Relaxed structures from a DFT study of W(NtBu)2(NMe2)2 adsorbed on β-Si3N4(0001) with 6.0 F and 6.0 NH per nm²

They can include metastable forms and reference structures, such as a clean host or a free molecule. Learned potentials proposed many of the starting structures, and made any amorphous part.

A slab (C12F9H57N64Si45W), relaxed in r2SCAN+rVV10 with the first 60 atoms held:
188
Lattice="13.1581 0 0 -6.5791 11.3953 0 0 0 32" pbc="T T F"
H 10.907 0.976 5
H 6.859 1.361 5
H 1.971 1.461 5
H 4.328 4.775 5
H 0.28 5.159 5
H 8.55 5.26 5
H -2.251 8.573 5
H 6.859 8.957 5
H 1.971 9.058 5
H 4.546 1.866 5.36
H -0.657 2.727 5.36
H 9.268 3.005 5.359
H -2.033 5.664 5.36
H 5.922 6.525 5.36
H 2.689 6.803 5.359
H 4.546 9.463 5.36
H -0.657 10.323 5.36
H -3.89 10.602 5.359
N 8.772 0 6.197
Si 10.487 0.212 6.197
Si 7.731 1.379 6.197
Si 1.52 2.207 6.197
N -0.203 2.392 6.197
N 4.609 2.426 6.197
N 8.752 2.779 6.197
N 2.193 3.798 6.197
Si 3.908 4.011 6.197
Si 1.152 5.177 6.197
Si 8.099 6.006 6.197
N -1.97 6.225 6.197
N 6.376 6.191 6.197
N 2.173 6.577 6.197
N -4.386 7.597 6.197
Si -2.672 7.809 6.197
Si 7.731 8.975 6.197
Si 1.52 9.804 6.197
N -0.203 9.989 6.197
N 4.609 10.023 6.197
N -4.406 10.375 6.197
N 4.386 0 7.649
N 10.985 1.02 7.649
N 1.97 1.372 7.649
N 6.782 1.406 7.649
Si 5.059 1.591 7.649
Si -1.152 2.42 7.649
Si 9.251 3.586 7.649
N -2.193 3.799 7.649
N 4.406 4.818 7.649
N 0.203 5.205 7.649
N 8.549 5.171 7.649
Si -1.52 5.389 7.649
Si 5.427 6.218 7.649
Si 2.672 7.384 7.649
N 4.386 7.597 7.649
N -2.173 8.617 7.649
N 1.97 8.969 7.649
N 6.782 9.003 7.649
Si 5.059 9.188 7.649
Si -1.152 10.017 7.649
Si -3.908 11.183 7.649
N 8.773 0.001 9.103
Si 10.489 0.202 9.093
Si 7.739 1.386 9.092
Si 1.509 2.212 9.09
N -0.219 2.388 9.104
N 4.622 2.417 9.104
N 8.756 2.795 9.105
N 2.193 3.799 9.104
Si 3.909 4.001 9.093
Si 1.159 5.184 9.093
Si 8.088 6.009 9.094
N -1.957 6.214 9.105
N 6.359 6.185 9.106
N 2.176 6.593 9.105
N -4.386 7.596 9.104
Si -2.67 7.799 9.092
Si 7.738 8.982 9.092
Si 1.51 9.809 9.09
N -0.218 9.985 9.104
N 4.622 10.013 9.104
N -4.402 10.389 9.102
N 10.953 1.028 10.537
N 1.996 1.397 10.529
N 6.794 1.373 10.537
N 4.369 4.827 10.537
N 0.215 5.167 10.538
N 8.571 5.198 10.539
N -2.208 8.625 10.535
N 1.995 8.996 10.531
N 6.792 8.969 10.536
Si 5.078 1.59 10.57
Si -1.162 2.407 10.571
Si 9.243 3.604 10.572
Si -1.501 5.389 10.573
Si 5.415 6.206 10.574
Si 2.662 7.4 10.574
Si 5.074 9.186 10.572
Si -1.161 10.002 10.57
Si -3.911 11.198 10.566
N 4.388 0.001 10.671
N -2.193 3.8 10.676
N 4.384 7.597 10.676
N -0.139 2.35 11.944
N 4.615 2.5 11.946
N 8.685 2.749 11.948
N -1.963 6.302 11.949
N 2.102 6.543 11.95
N -0.139 9.947 11.945
N 4.609 10.095 11.948
N -4.464 10.337 11.938
Si 10.466 0.231 11.983
Si 7.727 1.355 11.982
Si 1.548 2.213 11.973
Si 3.886 4.028 11.983
Si 1.148 5.145 11.985
Si 8.121 6.016 11.985
N 6.435 6.157 11.95
Si -2.696 7.828 11.98
Si 7.73 8.948 11.977
Si 1.549 9.822 11.971
N 8.773 0.006 12.13
N 2.194 3.793 12.137
N 8.771 7.595 12.133
H 4.652 1.98 12.814
H -0.602 2.598 12.81
H 9.126 3.034 12.814
H -1.949 5.779 12.816
H 5.974 6.421 12.814
H 2.533 6.831 12.821
H 4.577 9.549 12.802
H -0.601 10.182 12.814
H -4.022 10.62 12.804
F 2.051 1.37 13.231
F 2.072 9.005 13.231
F 10.925 1.075 13.256
F 6.768 1.329 13.256
F 4.345 4.871 13.254
F 0.184 5.113 13.254
F 8.623 5.199 13.26
F -2.248 8.683 13.25
F 6.785 8.938 13.26
H 4.072 7.328 14.285
H 0.443 7.616 14.586
H 3.304 2.75 14.836
H 4.961 8.763 14.848
H 0.865 2.856 14.913
H 5.786 5.703 15.147
C 4.235 7.998 15.135
H -1.226 5.824 15.18
H -0.609 8.893 15.22
H 3.288 8.476 15.38
C 0.17 8.173 15.483
H 6.787 7.115 15.557
H -2.336 7.096 15.737
H 1.049 8.716 15.835
C 3.348 3 15.904
C 6.02 6.429 15.928
C 0.941 3.051 15.99
C -1.531 6.421 16.041
H 4.252 3.578 16.087
H 0.079 3.641 16.296
N 2.173 3.754 16.296
C 4.755 7.199 16.331
H 0.902 2.079 16.501
H 3.415 2.053 16.459
C -0.328 7.217 16.567
H -1.911 5.748 16.811
H 6.426 5.886 16.784
N 3.76 6.261 16.765
N 0.71 6.291 16.924
W 2.246 5.473 17.237
H 5.851 8.865 17.197
C 5.07 8.156 17.487
H -1.535 8.712 17.581
C -0.733 8.008 17.817
H 4.175 8.714 17.767
H 0.122 8.567 18.201
H 5.413 7.596 18.358
H -1.083 7.333 18.599
N 2.344 5.223 19.18
H 4.44 5.189 19.258
H 0.269 5.26 19.485
C 3.584 5.087 19.922
C 1.188 5.129 20.053
H 3.643 4.108 20.417
H 1.151 4.152 20.554
H 3.654 5.856 20.704
H 1.229 5.9 20.835

A slab (C12F9H57N64Si45W), relaxed in r2SCAN+rVV10 with the first 60 atoms held:
188
Lattice="13.1581 0 0 -6.5791 11.3953 0 0 0 32" pbc="T T F"
H 10.907 0.976 5
H 6.859 1.361 5
H 1.971 1.461 5
H 4.328 4.775 5
H 0.28 5.159 5
H 8.55 5.26 5
H -2.251 8.573 5
H 6.859 8.957 5
H 1.971 9.058 5
H 4.546 1.866 5.36
H -0.657 2.727 5.36
H 9.268 3.005 5.359
H -2.033 5.664 5.36
H 5.922 6.525 5.36
H 2.689 6.803 5.359
H 4.546 9.463 5.36
H -0.657 10.323 5.36
H -3.89 10.602 5.359
N 8.772 0 6.197
Si 10.487 0.212 6.197
Si 7.731 1.379 6.197
Si 1.52 2.207 6.197
N -0.203 2.392 6.197
N 4.609 2.426 6.197
N 8.752 2.779 6.197
N 2.193 3.798 6.197
Si 3.908 4.011 6.197
Si 1.152 5.177 6.197
Si 8.099 6.006 6.197
N -1.97 6.225 6.197
N 6.376 6.191 6.197
N 2.173 6.577 6.197
N -4.386 7.597 6.197
Si -2.672 7.809 6.197
Si 7.731 8.975 6.197
Si 1.52 9.804 6.197
N -0.203 9.989 6.197
N 4.609 10.023 6.197
N -4.406 10.375 6.197
N 4.386 0 7.649
N 10.985 1.02 7.649
N 1.97 1.372 7.649
N 6.782 1.406 7.649
Si 5.059 1.591 7.649
Si -1.152 2.42 7.649
Si 9.251 3.586 7.649
N -2.193 3.799 7.649
N 4.406 4.818 7.649
N 0.203 5.205 7.649
N 8.549 5.171 7.649
Si -1.52 5.389 7.649
Si 5.427 6.218 7.649
Si 2.672 7.384 7.649
N 4.386 7.597 7.649
N -2.173 8.617 7.649
N 1.97 8.969 7.649
N 6.782 9.003 7.649
Si 5.059 9.188 7.649
Si -1.152 10.017 7.649
Si -3.908 11.183 7.649
N 8.772 0 9.103
Si 10.489 0.202 9.093
Si 7.74 1.385 9.09
Si 1.509 2.21 9.093
N -0.22 2.387 9.106
N 4.62 2.416 9.104
N 8.755 2.795 9.105
N 2.192 3.798 9.104
Si 3.908 4 9.091
Si 1.159 5.184 9.092
Si 8.09 6.008 9.094
N -1.959 6.213 9.106
N 6.361 6.184 9.104
N 2.177 6.592 9.103
N -4.385 7.596 9.105
Si -2.669 7.798 9.094
Si 7.74 8.982 9.091
Si 1.509 9.808 9.092
N -0.219 9.982 9.105
N 4.622 10.014 9.104
N -4.402 10.391 9.104
N 10.948 1.027 10.538
N 1.993 1.398 10.538
N 6.792 1.369 10.53
N 4.369 4.828 10.533
N 0.212 5.171 10.536
N 8.571 5.195 10.54
N -2.21 8.624 10.539
N 1.997 8.994 10.534
N 6.795 8.969 10.533
Si 5.076 1.59 10.571
Si -1.164 2.406 10.573
Si 9.239 3.599 10.576
Si -1.506 5.386 10.575
Si 5.417 6.204 10.569
Si 2.67 7.401 10.566
Si 5.079 9.186 10.569
Si -1.162 10.001 10.572
Si -3.913 11.199 10.571
N 4.387 0 10.676
N 10.961 3.796 10.678
N 4.389 7.598 10.668
N -0.145 2.353 11.949
N 4.617 2.506 11.946
N 6.435 6.15 11.946
N 2.119 6.543 11.939
N -0.139 9.941 11.945
N 4.612 10.094 11.944
N -4.468 10.34 11.945
Si 10.465 0.226 11.982
Si 7.722 1.338 11.974
Si 1.542 2.217 11.983
N 8.674 2.739 11.951
Si 3.883 4.031 11.978
Si 1.155 5.153 11.973
Si 8.121 6.015 11.986
N -1.968 6.296 11.95
Si -2.694 7.825 11.986
Si 7.728 8.948 11.978
Si 1.548 9.808 11.981
N 2.192 3.797 12.13
N 8.77 7.596 12.138
N 2.194 11.39 12.133
H 4.645 1.984 12.813
H -0.615 2.59 12.815
H 9.139 3.001 12.814
H -1.939 5.777 12.82
H 5.966 6.393 12.81
H 2.562 6.821 12.805
H 4.64 9.568 12.809
H -0.604 10.186 12.811
H -4.021 10.616 12.811
F 6.736 1.275 13.226
F 4.329 4.887 13.248
F 6.756 8.936 13.239
F 10.922 1.064 13.258
F 2.044 1.401 13.257
F 0.211 5.153 13.255
F 8.611 5.197 13.264
F -2.237 8.674 13.256
F 2.048 8.991 13.255
H 6.544 3.636 14.316
H 10.513 3.86 14.443
H -0.898 3.734 14.769
H -2.756 6.322 14.962
H 5.918 6.975 14.963
H -0.979 6.299 15.123
H 8.36 7.692 15.127
H 8.394 1.976 15.15
C -1.892 3.701 15.22
C 6.162 3.576 15.345
H 5.425 2.76 15.376
H 5.657 4.509 15.579
H 5.415 8.547 15.613
H 11.105 2.714 15.655
C -1.925 6.178 15.656
H -5.29 9.261 15.792
C 5.71 7.53 15.88
C 8.121 8.229 16.046
H 7.114 1.235 16.129
C 7.862 2.038 16.111
N 7.228 3.331 16.297
C -2.024 4.79 16.297
H -1.997 6.953 16.421
H 4.882 7.042 16.397
H -4.15 8.228 16.682
C 6.959 7.547 16.772
H 8.585 1.845 16.905
N 9.865 4.632 16.939
H 0.067 4.734 16.879
N 7.292 6.187 17.084
C -0.916 4.613 17.341
W 8.156 4.676 17.382
H -0.971 3.618 17.787
H 6.371 9.329 17.872
H -1.024 5.354 18.134
C 6.648 8.292 18.076
H 5.825 7.806 18.603
H 7.524 8.287 18.727
N 8.055 4.215 19.288
H 6.052 4.84 19.405
H 10.036 3.583 19.535
C 6.844 4.458 20.05
C 9.134 3.728 20.125
H 6.486 3.532 20.519
H 8.863 2.773 20.595
H 7.02 5.192 20.848
H 9.354 4.44 20.934

A slab (C12F9H57N64Si45W), relaxed in r2SCAN+rVV10 with the first 60 atoms held:
188
Lattice="13.1581 0 0 -6.5791 11.3953 0 0 0 32" pbc="T T F"
H 10.907 0.976 5
H 6.859 1.361 5
H 1.971 1.461 5
H 4.328 4.775 5
H 0.28 5.159 5
H 8.55 5.26 5
H -2.251 8.573 5
H 6.859 8.957 5
H 1.971 9.058 5
H 4.546 1.866 5.36
H -0.657 2.727 5.36
H 9.268 3.005 5.359
H -2.033 5.664 5.36
H 5.922 6.525 5.36
H 2.689 6.803 5.359
H 4.546 9.463 5.36
H -0.657 10.323 5.36
H -3.89 10.602 5.359
N 8.772 0 6.197
Si 10.487 0.212 6.197
Si 7.731 1.379 6.197
Si 1.52 2.207 6.197
N -0.203 2.392 6.197
N 4.609 2.426 6.197
N 8.752 2.779 6.197
N 2.193 3.798 6.197
Si 3.908 4.011 6.197
Si 1.152 5.177 6.197
Si 8.099 6.006 6.197
N -1.97 6.225 6.197
N 6.376 6.191 6.197
N 2.173 6.577 6.197
N -4.386 7.597 6.197
Si -2.672 7.809 6.197
Si 7.731 8.975 6.197
Si 1.52 9.804 6.197
N -0.203 9.989 6.197
N 4.609 10.023 6.197
N -4.406 10.375 6.197
N 4.386 0 7.649
N 10.985 1.02 7.649
N 1.97 1.372 7.649
N 6.782 1.406 7.649
Si 5.059 1.591 7.649
Si -1.152 2.42 7.649
Si 9.251 3.586 7.649
N -2.193 3.799 7.649
N 4.406 4.818 7.649
N 0.203 5.205 7.649
N 8.549 5.171 7.649
Si -1.52 5.389 7.649
Si 5.427 6.218 7.649
Si 2.672 7.384 7.649
N 4.386 7.597 7.649
N -2.173 8.617 7.649
N 1.97 8.969 7.649
N 6.782 9.003 7.649
Si 5.059 9.188 7.649
Si -1.152 10.017 7.649
Si -3.908 11.183 7.649
N 8.771 -0.001 9.104
Si 10.488 0.202 9.092
Si 7.738 1.385 9.092
Si 1.51 2.21 9.094
N -0.218 2.387 9.104
N 4.62 2.415 9.104
N 8.755 2.794 9.103
N 2.193 3.798 9.104
Si 3.909 4 9.092
Si 1.16 5.184 9.091
Si 8.089 6.01 9.092
N -1.958 6.215 9.104
N 6.361 6.185 9.104
N 2.177 6.593 9.105
N -4.386 7.597 9.104
Si -2.669 7.799 9.092
Si 7.739 8.983 9.09
Si 1.509 9.807 9.093
N -0.22 9.984 9.105
N 4.62 10.013 9.104
N -4.403 10.392 9.106
N 10.947 1.03 10.533
N 1.992 1.398 10.54
N 6.791 1.371 10.534
N 4.37 4.828 10.535
N 0.213 5.171 10.532
N 8.574 5.196 10.535
N -2.209 8.625 10.537
N 1.992 8.994 10.538
N 6.792 8.967 10.531
Si 5.074 1.588 10.57
Si -1.163 2.406 10.571
Si 9.244 3.602 10.569
Si -1.503 5.387 10.569
Si 5.417 6.205 10.571
Si 2.665 7.4 10.573
Si 5.077 9.188 10.572
Si -1.163 10.004 10.572
Si -3.919 11.198 10.576
N 4.383 -0.001 10.677
N -2.193 3.799 10.672
N 4.386 7.598 10.676
N -0.144 2.352 11.947
N 4.608 2.5 11.943
N 8.686 2.744 11.943
N 6.44 6.148 11.944
N -1.968 6.297 11.943
N 2.107 6.542 11.947
N -0.143 9.953 11.948
N 4.618 10.104 11.946
Si 10.463 0.234 11.979
Si 7.728 1.35 11.977
Si 1.543 2.218 11.986
Si 3.884 4.029 11.979
Si 1.145 5.149 11.977
Si 8.127 6.013 11.981
Si -2.692 7.826 11.981
Si 7.725 8.94 11.975
Si 1.544 9.814 11.983
N -4.48 10.34 11.952
N 8.772 -0.001 12.131
N 2.191 3.8 12.134
N -4.384 7.595 12.133
H 4.61 1.967 12.805
H -0.612 2.586 12.815
H 9.135 3.02 12.808
H -1.942 5.772 12.809
H 5.976 6.398 12.809
H 2.552 6.817 12.814
H 4.659 9.587 12.816
H -0.607 10.221 12.809
H -4.027 10.614 12.817
F 10.911 1.093 13.246
F 0.169 5.129 13.237
F 6.745 8.886 13.232
F 6.773 1.326 13.252
F 2.04 1.405 13.262
F 4.348 4.872 13.251
F 8.627 5.196 13.255
F -2.234 8.664 13.258
F 2.044 8.997 13.258
H 4.291 0.221 14.049
H -6.389 11.091 14.55
H 4.99 2.551 14.873
H 2.304 4.384 14.93
H 0.171 3.007 15.127
C -2.209 11.285 15.101
H 5.23 10.506 15.215
H -1.197 10.873 15.23
H -2.93 10.485 15.26
C 6.125 11.097 15.431
H 12.398 0.731 15.622
H 1.472 5.815 15.574
H 7.936 8.994 15.555
H -0.683 4.44 15.739
C 2.032 4.916 15.843
C 5.08 2.067 15.857
N 4.13 0.981 16.015
H 6.11 1.704 15.951
C -0.086 3.571 16.026
H 6.374 8.462 16.194
H 2.951 5.21 16.354
C 7.257 9.07 16.406
H 4.915 2.835 16.614
C 6.862 10.532 16.649
H -0.682 2.928 16.676
C 1.195 4.002 16.747
N -5.097 11.286 16.89
N 1.98 2.847 17.074
W 2.606 1.205 17.242
H 7.76 8.665 17.287
H 5.048 10.05 17.744
H 0.239 5.624 17.829
C 5.964 10.628 17.888
C 0.839 4.737 18.044
H 12.276 0.275 18.074
H 1.747 5.051 18.563
H 0.272 4.081 18.708
H 6.488 10.245 18.765
H -3.346 10.339 19.012
N 3.183 1.042 19.111
H 3.169 3.084 19.576
C -3.179 11.142 19.729
C 3.366 2.128 20.055
H -2.153 11.057 20.108
H 4.391 2.136 20.449
H -3.862 10.994 20.577
H 2.686 2.018 20.912

A slab (C12F9H57N64Si45W), relaxed in r2SCAN+rVV10 with the first 60 atoms held:
188
Lattice="13.1581 0 0 -6.5791 11.3953 0 0 0 32" pbc="T T F"
H 10.907 0.976 5
H 6.859 1.361 5
H 1.971 1.461 5
H 4.328 4.775 5
H 0.28 5.159 5
H 8.55 5.26 5
H -2.251 8.573 5
H 6.859 8.957 5
H 1.971 9.058 5
H 4.546 1.866 5.36
H -0.657 2.727 5.36
H 9.268 3.005 5.359
H -2.033 5.664 5.36
H 5.922 6.525 5.36
H 2.689 6.803 5.359
H 4.546 9.463 5.36
H -0.657 10.323 5.36
H -3.89 10.602 5.359
N 8.772 0 6.197
Si 10.487 0.212 6.197
Si 7.731 1.379 6.197
Si 1.52 2.207 6.197
N -0.203 2.392 6.197
N 4.609 2.426 6.197
N 8.752 2.779 6.197
N 2.193 3.798 6.197
Si 3.908 4.011 6.197
Si 1.152 5.177 6.197
Si 8.099 6.006 6.197
N -1.97 6.225 6.197
N 6.376 6.191 6.197
N 2.173 6.577 6.197
N -4.386 7.597 6.197
Si -2.672 7.809 6.197
Si 7.731 8.975 6.197
Si 1.52 9.804 6.197
N -0.203 9.989 6.197
N 4.609 10.023 6.197
N -4.406 10.375 6.197
N 4.386 0 7.649
N 10.985 1.02 7.649
N 1.97 1.372 7.649
N 6.782 1.406 7.649
Si 5.059 1.591 7.649
Si -1.152 2.42 7.649
Si 9.251 3.586 7.649
N -2.193 3.799 7.649
N 4.406 4.818 7.649
N 0.203 5.205 7.649
N 8.549 5.171 7.649
Si -1.52 5.389 7.649
Si 5.427 6.218 7.649
Si 2.672 7.384 7.649
N 4.386 7.597 7.649
N -2.173 8.617 7.649
N 1.97 8.969 7.649
N 6.782 9.003 7.649
Si 5.059 9.188 7.649
Si -1.152 10.017 7.649
Si -3.908 11.183 7.649
N 8.773 0 9.103
Si 10.489 0.201 9.093
Si 7.739 1.385 9.09
Si 1.51 2.21 9.093
N -0.219 2.387 9.104
N 4.62 2.415 9.104
N 8.756 2.794 9.103
N 2.193 3.798 9.104
Si 3.91 4 9.093
Si 1.16 5.184 9.091
Si 8.088 6.01 9.092
N -1.958 6.215 9.102
N 6.36 6.185 9.105
N 2.177 6.592 9.104
N -4.387 7.597 9.104
Si -2.671 7.8 9.091
Si 7.738 8.983 9.094
Si 1.51 9.807 9.092
N -0.218 9.983 9.105
N 4.622 10.012 9.106
N -4.404 10.391 9.105
N 10.949 1.028 10.537
N 1.992 1.397 10.537
N 6.793 1.372 10.531
N 4.371 4.824 10.538
N 0.214 5.171 10.532
N 8.573 5.198 10.536
N -2.208 8.625 10.534
N 1.996 8.995 10.535
N 6.793 8.969 10.54
Si 5.077 1.588 10.571
Si -1.165 2.407 10.568
Si 9.245 3.604 10.568
Si -1.502 5.389 10.567
Si 5.416 6.203 10.572
Si 2.664 7.399 10.572
Si 5.076 9.185 10.574
Si -1.162 10.003 10.572
Si -3.914 11.198 10.573
N 4.386 -0.001 10.671
N -2.193 3.801 10.669
N 4.385 7.595 10.677
N -0.146 2.357 11.942
N 4.609 2.494 11.947
N 8.694 2.743 11.94
N 6.438 6.149 11.948
N -1.97 6.298 11.943
N 2.104 6.538 11.946
N -0.141 9.949 11.945
N 4.612 10.097 11.949
Si 10.464 0.23 11.983
Si 7.73 1.353 11.973
Si 1.539 2.217 11.979
Si 3.886 4.023 11.982
Si 1.147 5.142 11.976
Si 8.125 6.017 11.982
Si -2.695 7.828 11.978
Si 7.727 8.951 11.987
Si 1.544 9.813 11.98
N -4.468 10.342 11.95
N 8.771 -0.001 12.133
N 2.193 3.794 12.132
N -4.387 7.598 12.138
H 4.641 1.968 12.813
H -0.611 2.6 12.808
H 9.124 3.029 12.811
H -1.981 5.759 12.8
H 5.972 6.392 12.814
H 2.564 6.808 12.808
H 4.647 9.58 12.819
H -0.604 10.167 12.82
H -4.025 10.624 12.817
F 6.766 1.354 13.237
F 0.177 5.099 13.242
F -2.231 8.678 13.245
F 10.925 1.073 13.257
F 2.014 1.397 13.262
F 4.341 4.867 13.257
F 8.63 5.197 13.254
F 6.769 8.927 13.26
F 2.038 8.987 13.25
H -1.84 11.168 14.293
H -1.111 6.742 14.71
H 3.897 1.24 14.839
H 1.304 6.819 14.851
H 8.168 0.317 14.988
C 4.593 0.452 15.138
H -3.615 9.61 15.149
H 3.262 9.817 15.166
H 5.556 0.895 15.388
H -4.572 11.058 15.544
H 9.365 1.435 15.667
C -1.185 6.876 15.796
C 8.563 0.734 15.914
C 1.213 6.904 15.942
C -3.833 10.347 15.925
H 4.458 10.937 15.856
H -2.095 7.432 16.015
C 3.637 10.255 16.093
H -1.263 5.879 16.251
H 2.074 7.451 16.322
N -0.019 7.584 16.292
C -2.544 11.073 16.335
H 7.761 1.278 16.417
H 1.232 5.885 16.354
H 4.022 9.452 16.724
H -4.265 9.822 16.779
N -1.586 10.104 16.781
C 2.503 11.003 16.809
N 1.448 10.071 17.089
H 2.991 1.386 17.183
W -0.113 9.266 17.296
C 3.745 0.654 17.482
H 4.658 1.183 17.763
H 10.402 0.897 17.954
C 9.595 0.183 18.134
H 3.38 0.112 18.356
H 8.786 0.691 18.662
H 3.397 10.78 18.773
H -2.41 8.924 19.184
N -0.313 8.945 19.222
H 1.741 8.97 19.642
C -1.591 8.776 19.886
C 0.794 8.799 20.149
H -1.682 7.77 20.319
H 0.812 7.793 20.59
H -1.7 9.498 20.707
H 0.705 9.519 20.975

The free adsorbate (C12H30N4W), relaxed in r2SCAN+rVV10:
47
C12H30N4W
W 0.008 -0.696 0.305
C -3.615 0.473 -1.101
C -2.477 1.156 -0.333
C -3.023 1.798 0.948
C -1.823 2.224 -1.214
N -1.513 0.157 0.032
H -4.082 -0.294 -0.48
H -3.228 -0.003 -2.003
H -4.377 1.201 -1.388
H -2.212 2.264 1.509
H -3.768 2.56 0.709
H -3.49 1.042 1.581
H -1.423 1.768 -2.121
H -1.001 2.7 -0.677
H -2.548 2.99 -1.496
C 2.465 2.286 0.204
C 2.429 1.07 -0.727
C 2.011 1.5 -2.137
C 3.812 0.409 -0.776
N 1.488 0.115 -0.214
H 1.479 2.751 0.252
H 2.748 1.98 1.213
H 3.186 3.026 -0.152
H 1.948 0.629 -2.792
H 1.032 1.979 -2.108
H 2.734 2.202 -2.557
H 4.111 0.08 0.221
H 4.562 1.11 -1.15
H 3.792 -0.461 -1.434
C 1.424 -1.079 2.957
N 0.165 -0.964 2.245
C -0.968 -1.066 3.144
H 1.515 -2.06 3.443
H 2.263 -0.954 2.274
H 1.497 -0.314 3.743
H -0.988 -2.043 3.647
H -1.901 -0.941 2.598
H -0.916 -0.295 3.925
C -1.342 -3.061 -1.029
N -0.103 -2.394 -0.677
C 1.055 -3.127 -1.152
H -2.198 -2.476 -0.701
H -1.401 -4.056 -0.565
H -1.412 -3.202 -2.117
H 1.973 -2.595 -0.907
H 1.011 -3.261 -2.242
H 1.103 -4.127 -0.699
